Relaxed structures from a DFT study of an interstitial N2 molecule in amorphous In-Ga-Zn oxide (In:Ga:Zn = 3:2:1)

They can include metastable forms and reference structures, such as a clean host or a free molecule. Learned potentials proposed many of the starting structures, and made any amorphous part.

A periodic cell (Ga24In36N2O102Zn12), relaxed in r2SCAN:
176
Lattice="13.0886 0 0 0 13.0886 0 0 0 13.0886" pbc="T T T"
O 8.272 9.921 0.009
O 2.856 0.593 0.079
O 5.113 2.861 0.127
Ga 7.581 8.239 0.331
O 2.968 10.648 0.307
O 10.626 0.362 0.45
O 3.781 5.29 0.383
In 12.586 7.288 0.504
O 3.208 7.997 0.662
O 10.735 8.279 0.765
O 0.111 1.16 0.88
O 11.649 5.365 1.011
In 7.136 11.485 1.089
O 8.072 4.737 1.185
O 0.428 9.132 1.192
O 5.425 10.283 1.174
Ga 8.433 2.842 1.311
O 10.238 3.089 1.313
O 5.673 0.074 1.436
Ga 1.839 1.441 1.394
Zn 4.645 6.765 1.433
In 3.762 12.163 1.498
In 0.708 4.691 1.748
Zn 11.583 1.822 1.801
O 2.168 3.216 1.807
In 4.227 3.757 1.764
O 10.888 10.776 1.819
O 7.81 7.6 2.08
Zn 2.083 8.355 2.181
Zn 10.174 12.501 2.23
O 0.761 6.671 2.412
O 5.522 5.324 2.495
Ga 7.292 5.84 2.498
O 8.366 11.93 2.645
O 2.78 0.517 2.659
In 10.572 4.552 2.729
In 9.862 8.213 2.684
In 12.63 10.131 2.801
O 7.756 2.177 2.861
O 12.449 3.605 2.94
Zn 6.027 1.251 3.029
Zn 4.989 9.544 2.959
O 4.088 7.853 3.161
O 11.28 0.6 3.287
O 3.766 11.071 3.325
O 10.156 6.333 3.531
O 4.638 2.635 3.585
O 0.564 11.72 3.679
O 1.265 9.067 3.793
O 11.326 9.027 3.988
Ga 12.851 0.201 4.077
O 0.865 1.68 4.13
O 6.329 10.424 4.126
O 7.474 5.328 4.254
Ga 7.759 12.004 4.379
In 2.974 1.469 4.504
O 9.859 3.554 4.515
In 0.69 7.062 4.47
O 6.091 12.998 4.471
Ga 0.18 3.338 4.558
Ga 8.556 2.207 4.655
O 1.131 4.914 4.737
O 8.781 8.336 4.712
In 5.778 4.16 4.782
In 2.178 10.744 4.76
O 3.953 5.225 4.922
Ga 3.982 7.133 4.858
Ga 4.843 11.643 4.863
O 8.862 0.369 4.954
In 8.964 6.291 5.304
O 6.878 2.504 5.407
In 6.987 9.037 5.51
O 3.268 12.711 5.477
O 5.575 7.446 5.703
In 10.265 9.604 5.67
O 8.455 10.872 5.746
O 2.401 7.381 5.756
O 4.085 10.196 5.812
O 12.478 0.167 5.917
Ga 2.547 4.561 5.91
O 2.311 2.704 6.127
O 12.377 3.213 6.163
O 12.793 7.453 6.207
Ga 10.596 3.677 6.34
In 10.376 0.219 6.419
Zn 6.249 1 6.378
O 10.44 5.504 6.511
O 1.016 10.434 6.513
O 11.124 11.196 6.645
O 9.512 2.243 6.664
O 5.864 4.632 6.928
O 7.878 6.915 7.065
Ga 12.888 11.69 7.109
O 5.972 12.305 7.075
In 0.341 1.669 7.195
Ga 6.116 6.435 7.175
In 1.267 8.505 7.244
Ga 11.483 6.822 7.332
O 10.35 8.329 7.426
O 6.754 9.512 7.539
Zn 4.998 10.338 7.506
Zn 3.09 12.608 7.457
O 2.43 5 7.686
In 7.828 11.435 7.776
O 1.176 12.875 7.837
O 4.069 1.168 7.928
O 9.203 12.997 8.142
O 11.683 1.077 8.309
O 6.725 1.808 8.279
Ga 6.192 3.62 8.461
Zn 0.643 4.789 8.501
In 8.261 8.251 8.644
In 8.829 2.074 8.681
O 12.235 5.905 8.706
O 10.496 3.669 8.825
O 5.399 6.915 8.775
O 2.703 8.301 8.754
O 12.901 8.592 8.807
O 3.834 11.179 8.758
O 0.811 2.896 8.879
In 2.961 2.595 8.999
In 3.391 6.269 9.021
In 11.154 9.655 9.033
O 9.125 10.197 9.012
O 12.276 11.447 9.001
In 5.493 0.2 9.14
O 7.866 4.015 9.138
O 4.646 3.87 9.44
O 6.926 11.904 9.641
Ga 9.4 4.883 9.661
O 9.423 6.727 9.703
In 10.687 12.711 9.702
Ga 3.131 9.795 9.817
In 11.794 2.409 9.967
In 0.898 12.466 9.953
O 2.4 0.766 10.129
O 1.51 5.691 10.192
In 13.047 7.14 10.256
O 9.814 1.42 10.467
O 7.347 8.725 10.509
O 1.702 10.665 10.593
In 5.789 7.397 10.899
O 12.475 0.513 10.964
O 5.049 1.207 10.985
O 4.023 6.225 10.994
In 8.008 10.762 10.992
O 10.805 9.016 11.066
O 4.17 9.006 11.159
O 2.814 3.169 11.294
Ga 9.994 7.408 11.371
O 9.902 11.673 11.376
Zn 1.141 4.115 11.468
O 6.519 5.361 11.535
N 4.421 11.871 11.508
Ga 3.272 1.356 11.603
O 12.379 3.542 11.586
O 9.564 4.558 11.582
N 5.329 11.265 11.621
In 4.703 4.271 11.662
O 11.585 6.46 11.675
O 0.882 8.031 11.925
Zn 9.199 0.615 12.204
In 2.502 6.638 12.312
Ga 11.249 4.718 12.412
O 7.51 12.546 12.422
Ga 8.049 5.201 12.456
O 8.607 6.998 12.499
In 1.17 10.079 12.536
O 12.606 11.336 12.594
In 6.207 1.147 12.723
Ga 12.283 0.05 12.765
O 8.003 2.154 12.801
O 0.917 5.449 12.935
In 10.699 10.272 12.875
Ga 4.327 9.33 13.023
O 5.799 7.874 13.073

A periodic cell (Ga24In36N2O102Zn12), relaxed in HSE06:
176
Lattice="13.0886 0 0 0 13.0886 0 0 0 13.0886" pbc="T T T"
O 8.253 9.927 0.006
O 2.862 0.594 0.102
O 5.121 2.868 0.117
Ga 7.569 8.252 0.335
O 2.96 10.647 0.311
O 10.629 0.372 0.441
O 3.783 5.289 0.378
In 12.588 7.297 0.505
O 3.207 7.996 0.662
O 10.746 8.292 0.793
O 0.117 1.14 0.887
O 11.663 5.381 1.013
In 7.127 11.49 1.081
O 8.063 4.737 1.189
O 0.423 9.136 1.188
O 5.421 10.289 1.165
Ga 8.45 2.855 1.3
O 10.252 3.102 1.328
O 5.665 0.071 1.425
Ga 1.838 1.444 1.411
Zn 4.646 6.767 1.43
In 3.757 12.165 1.492
Zn 11.58 1.804 1.793
O 2.182 3.222 1.799
In 4.241 3.76 1.751
In 0.736 4.706 1.755
O 10.951 10.829 1.766
O 7.804 7.597 2.079
Zn 2.072 8.362 2.173
Zn 10.168 12.499 2.223
O 0.77 6.675 2.421
O 5.529 5.327 2.474
Ga 7.297 5.833 2.512
O 8.358 11.907 2.638
O 2.798 0.52 2.659
In 10.62 4.554 2.731
In 9.846 8.168 2.685
O 7.762 2.154 2.828
In 12.619 10.128 2.798
Zn 6.019 1.249 3.021
O 12.492 3.643 2.963
Zn 4.983 9.562 2.954
O 4.1 7.862 3.166
O 11.272 0.596 3.29
O 3.75 11.081 3.32
O 10.084 6.299 3.524
O 4.646 2.648 3.576
O 0.533 11.708 3.714
O 1.251 9.077 3.788
O 11.258 9.068 3.951
Ga 12.837 0.203 4.091
O 0.87 1.662 4.089
O 6.323 10.425 4.132
O 7.456 5.326 4.27
Ga 7.747 11.986 4.368
In 2.976 1.466 4.492
O 9.866 3.51 4.466
In 0.744 7.063 4.474
O 6.088 12.991 4.467
Ga 8.549 2.189 4.597
Ga 0.261 3.334 4.564
O 1.169 4.936 4.735
O 8.763 8.318 4.742
In 5.779 4.152 4.798
In 2.167 10.741 4.761
Ga 4.821 11.656 4.847
O 3.99 5.252 4.939
Ga 4.006 7.155 4.864
O 8.836 0.366 4.957
In 8.933 6.291 5.328
O 6.897 2.507 5.384
In 6.983 9.053 5.511
O 3.269 12.726 5.479
O 2.423 7.431 5.747
O 5.59 7.462 5.724
In 10.25 9.6 5.669
O 8.451 10.871 5.742
O 4.081 10.219 5.801
O 12.46 0.2 5.934
Ga 2.581 4.579 5.908
O 2.31 2.735 6.046
O 12.406 3.214 6.141
Ga 10.62 3.661 6.231
O 12.808 7.455 6.183
In 10.356 0.204 6.396
Zn 6.32 0.987 6.362
O 10.451 5.482 6.464
O 1.013 10.439 6.516
O 11.128 11.212 6.576
O 9.567 2.243 6.671
O 5.874 4.625 6.942
O 7.879 6.886 7.109
Ga 12.874 11.693 7.1
O 6 12.318 7.095
In 0.298 1.672 7.239
Ga 6.11 6.431 7.19
In 1.25 8.515 7.244
Ga 11.493 6.804 7.294
O 10.376 8.319 7.409
O 6.762 9.515 7.532
Zn 5.004 10.356 7.495
Zn 3.08 12.612 7.471
O 2.438 5.061 7.663
In 7.838 11.425 7.783
O 1.154 12.876 7.847
O 4.056 1.151 7.989
O 9.215 12.989 8.125
O 6.754 1.811 8.266
O 11.686 1.095 8.364
Ga 6.196 3.613 8.474
Zn 0.665 4.785 8.487
In 8.862 2.096 8.669
O 12.261 5.917 8.671
In 8.25 8.246 8.654
O 3.815 11.151 8.743
O 5.375 6.908 8.78
O 2.671 8.301 8.755
O 12.903 8.591 8.824
O 0.864 2.899 8.86
O 10.49 3.67 8.918
In 3.368 6.295 9.024
In 11.154 9.63 9.047
O 9.133 10.17 8.996
O 12.24 11.439 8.979
In 5.54 0.222 9.136
In 2.969 2.558 9.066
O 7.862 4.004 9.158
O 4.659 3.825 9.466
O 6.94 11.899 9.642
Ga 9.378 4.882 9.701
O 9.408 6.726 9.72
In 10.673 12.703 9.699
Ga 3.111 9.792 9.813
In 11.756 2.393 10.027
In 0.87 12.455 9.953
O 2.356 0.755 10.177
O 1.502 5.684 10.193
In 13.051 7.125 10.25
O 9.791 1.394 10.461
O 7.324 8.727 10.499
O 1.688 10.667 10.592
In 5.77 7.402 10.899
O 12.459 0.496 10.975
O 5.044 1.171 10.999
O 4.006 6.224 10.99
In 8.003 10.754 10.994
O 10.79 9.014 11.076
O 4.152 9.006 11.159
O 2.82 3.152 11.31
Ga 9.991 7.403 11.375
O 9.892 11.652 11.364
Zn 1.147 4.114 11.475
N 4.397 11.855 11.491
Ga 3.273 1.336 11.622
O 12.378 3.544 11.605
O 9.556 4.587 11.621
O 6.507 5.383 11.552
N 5.309 11.268 11.6
In 4.7 4.277 11.662
O 11.59 6.467 11.672
O 0.879 8.021 11.927
Zn 9.189 0.603 12.204
In 2.502 6.639 12.32
Ga 11.256 4.732 12.419
O 7.498 12.543 12.425
Ga 8.035 5.232 12.475
O 8.607 7.019 12.511
In 1.171 10.072 12.531
O 12.615 11.326 12.558
In 6.207 1.151 12.726
Ga 12.286 0.031 12.774
O 8.001 2.138 12.815
O 0.929 5.449 12.944
In 10.712 10.272 12.866
Ga 4.317 9.331 13.021
O 5.794 7.887 13.067
